Relaxed point defects in GeSiS4 (I-4)

Each is one defect in a periodic cell, named by the atoms that it adds and removes. Nearby atoms may have rearranged, and its site needn't be the most stable one. Unless it was free, the lattice is the bulk crystal's, which may come from another functional.

One interstitial H atom (Ge8HS32Si8, charge -1), loosely relaxed in r2SCAN:
49
Lattice="-11.2426 0 0 0 -11.2426 0 -5.6213 -5.6213 8.8425" pbc="T T T"
Ge -5.586 -0.013 0.021
Ge -11.149 -11.141 0.417
S -9.755 -9.355 1.014
S -6.88 -7.135 1.087
S -1.238 -7.033 1.129
S -10.036 -4.238 1.109
S -4.41 -4.235 1.145
H -2.442 -3.026 1.094
S -1.607 -1.961 1.094
S -6.858 -1.486 1.142
S -4.352 -9.812 1.202
Si -5.603 -8.421 2.219
Si -11.095 -8.287 2.182
Si -11.395 -3.022 2.22
Si -5.651 -2.862 2.223
S -10.036 -12.885 3.149
S -12.464 -9.625 3.182
S -4.215 -7.163 3.238
S -7.043 -4.108 3.236
S -4.282 -12.918 3.331
S -6.967 -9.611 3.331
S -9.906 -7.022 3.429
S -12.543 -4.271 3.509
Ge -13.963 -8.424 4.349
Ge -8.537 -2.845 4.352
Ge -8.423 -8.326 4.463
Ge -14.056 -2.94 4.475
S -7.263 -12.581 5.399
S -4.01 -9.898 5.432
S -12.797 -12.63 5.509
S -9.705 -9.851 5.519
S -12.773 -7.022 5.583
S -9.667 -4.313 5.598
S -7.127 -6.967 5.651
S -4.069 -4.334 5.657
Si -14.05 -11.254 6.54
Si -8.466 -11.247 6.533
Si -14.051 -5.701 6.72
Si -8.311 -5.53 6.728
S -15.424 -12.502 7.566
S -7.055 -10.029 7.551
S -12.62 -15.646 7.664
S -6.955 -15.552 7.714
S -9.771 -12.512 7.653
S -12.716 -10.015 7.658
S -9.703 -6.835 7.743
S -15.33 -6.825 7.885
Ge -5.632 -11.276 8.746
Ge -11.269 -11.29 8.784

One interstitial H atom (Ge8HS32Si8, atomic moments summing to 0.7 μB), loosely relaxed in r2SCAN:
49
Lattice="-11.2426 0 0 0 -11.2426 0 -5.6213 -5.6213 8.8425" pbc="T T T"
Ge -5.613 -5.628 0.013
Ge -5.648 -0.014 0.023
H -9.514 -8.66 0.336
S -1.206 -7.088 1.116
S -9.986 -4.186 1.137
S -1.358 -1.628 1.06
S -4.393 -9.811 1.176
S -6.858 -7.091 1.167
S -4.375 -4.172 1.162
S -6.885 -1.487 1.162
S -9.758 -9.561 1.315
Si -11.304 -2.853 2.173
Si -5.632 -2.828 2.241
Si -5.601 -8.428 2.253
Si -11.16 -8.259 2.321
S -9.942 -12.803 3.207
S -12.471 -9.665 3.234
S -4.261 -12.834 3.31
S -4.19 -7.191 3.266
S -12.576 -4.128 3.315
S -6.999 -4.064 3.307
S -6.94 -9.632 3.386
S -9.894 -7.008 3.462
Ge -8.487 -14.031 4.397
Ge -13.974 -8.462 4.393
Ge -14.05 -2.874 4.427
Ge -8.418 -8.354 4.489
S -7.217 -12.575 5.516
S -3.99 -9.958 5.475
S -12.724 -7.003 5.515
S -12.768 -12.678 5.577
S -9.693 -9.855 5.567
S -7.182 -6.918 5.631
S -4.05 -4.343 5.561
S -9.737 -4.231 5.557
Si -14.001 -11.284 6.597
Si -8.447 -11.23 6.614
Si -14.049 -5.737 6.604
Si -8.456 -5.538 6.657
S -15.389 -7.057 7.536
S -15.445 -12.491 7.623
S -12.771 -15.673 7.727
S -7.087 -15.592 7.708
S -9.764 -12.492 7.718
S -12.704 -10.016 7.705
S -7.075 -9.981 7.664
S -9.795 -6.837 7.704
Ge -5.619 -11.215 8.814
Ge -5.61 -5.768 8.789

One interstitial H atom (Ge16HS64Si16, charge +1), relaxed in r2SCAN:
97
Lattice="0 -11.2426 -8.8425 -11.2426 0 -8.8425 11.2426 0 -8.8425" pbc="T T T"
S -1.331 -9.684 -23.206
Ge -2.838 -8.436 -22.067
Ge 2.845 -8.438 -22.073
S -4.071 -9.922 -20.964
S 1.565 -9.888 -20.967
S -1.561 -6.986 -20.958
Si -2.806 -5.622 -19.887
Si 2.818 -5.622 -19.887
S -7.093 -10.005 -18.812
S -1.46 -9.997 -18.82
S 4.164 -9.993 -18.831
S -4.155 -6.885 -18.827
S 1.472 -6.888 -18.83
S -1.444 -4.372 -18.828
Ge 0.003 -5.645 -17.692
Ge 5.623 -5.629 -17.675
S 6.877 -9.795 -16.553
S -4.363 -4.166 -16.56
S 1.258 -4.18 -16.551
S -10.045 -9.877 -16.458
S -4.363 -9.787 -16.543
S 1.261 -9.796 -16.549
S -6.863 -7.087 -16.547
S -1.248 -7.096 -16.548
S 4.372 -7.09 -16.535
S -1.253 -1.465 -16.515
Si -5.611 -8.434 -15.472
Si 0.005 -8.449 -15.48
Si 5.626 -8.446 -15.477
Si 0.008 -2.856 -15.461
Si 5.622 -2.824 -15.461
Si 11.183 -8.334 -15.363
S -6.973 -9.691 -14.407
S -1.348 -9.698 -14.406
S 4.278 -9.701 -14.405
S -9.84 -7.155 -14.417
S -4.267 -7.18 -14.402
S 1.352 -7.195 -14.401
S 6.985 -7.193 -14.408
S -6.961 -4.081 -14.417
S -1.365 -4.089 -14.408
S 4.267 -4.081 -14.4
S -4.265 -1.568 -14.412
S 1.336 -1.584 -14.39
Ge -2.798 -8.432 -13.274
Ge 2.818 -8.444 -13.277
Ge -8.421 -2.831 -13.281
Ge -2.814 -2.819 -13.262
Ge 2.825 -2.822 -13.252
Ge 8.434 -2.835 -13.272
S -4.062 -9.876 -12.118
S 1.569 -9.918 -12.128
S -7.157 -6.959 -12.125
S -1.556 -6.976 -12.118
S 4.074 -7.005 -12.111
S -9.675 -4.276 -12.126
S -4.063 -4.275 -12.118
S 1.568 -4.293 -12.127
S 7.181 -4.282 -12.121
S -7.152 -1.38 -12.134
S -1.559 -1.363 -12.121
S 4.071 -1.352 -12.128
Si -2.816 -5.63 -11.05
Si 2.831 -5.639 -11.061
Si -8.396 -0.019 -11.091
Si -2.806 -0.016 -11.039
Si 2.813 -0.011 -11.049
S -1.438 -10.016 -10.01
S -4.16 -6.883 -9.974
S 1.433 -6.875 -9.997
S -7.078 -4.372 -9.971
S -1.474 -4.362 -9.973
S 4.152 -4.376 -9.979
S -9.721 -1.31 -9.993
S -4.168 -1.267 -9.979
S 1.455 -1.265 -9.995
S 7.088 -1.266 -9.99
Ge 11.184 -0.155 -8.972
Ge 5.629 -5.626 -8.853
Ge 5.622 -0.01 -8.853
Ge -0.003 -5.595 -8.849
Ge -5.611 -0.013 -8.826
Ge 0.005 -0.01 -8.844
H 1.593 -9.039 -8.606
S -1.256 -7.106 -7.734
S -4.368 -4.17 -7.693
S 1.255 -4.174 -7.694
S -6.868 -1.464 -7.687
S -1.248 -1.471 -7.706
S 4.371 -1.472 -7.717
Si 0.001 -2.812 -6.626
Si 5.625 -2.818 -6.644
S -1.339 -4.082 -5.563
S -4.268 -1.571 -5.552
S 1.365 -1.565 -5.566
S -1.562 -1.356 -3.3
Si -2.831 -0.018 -2.244
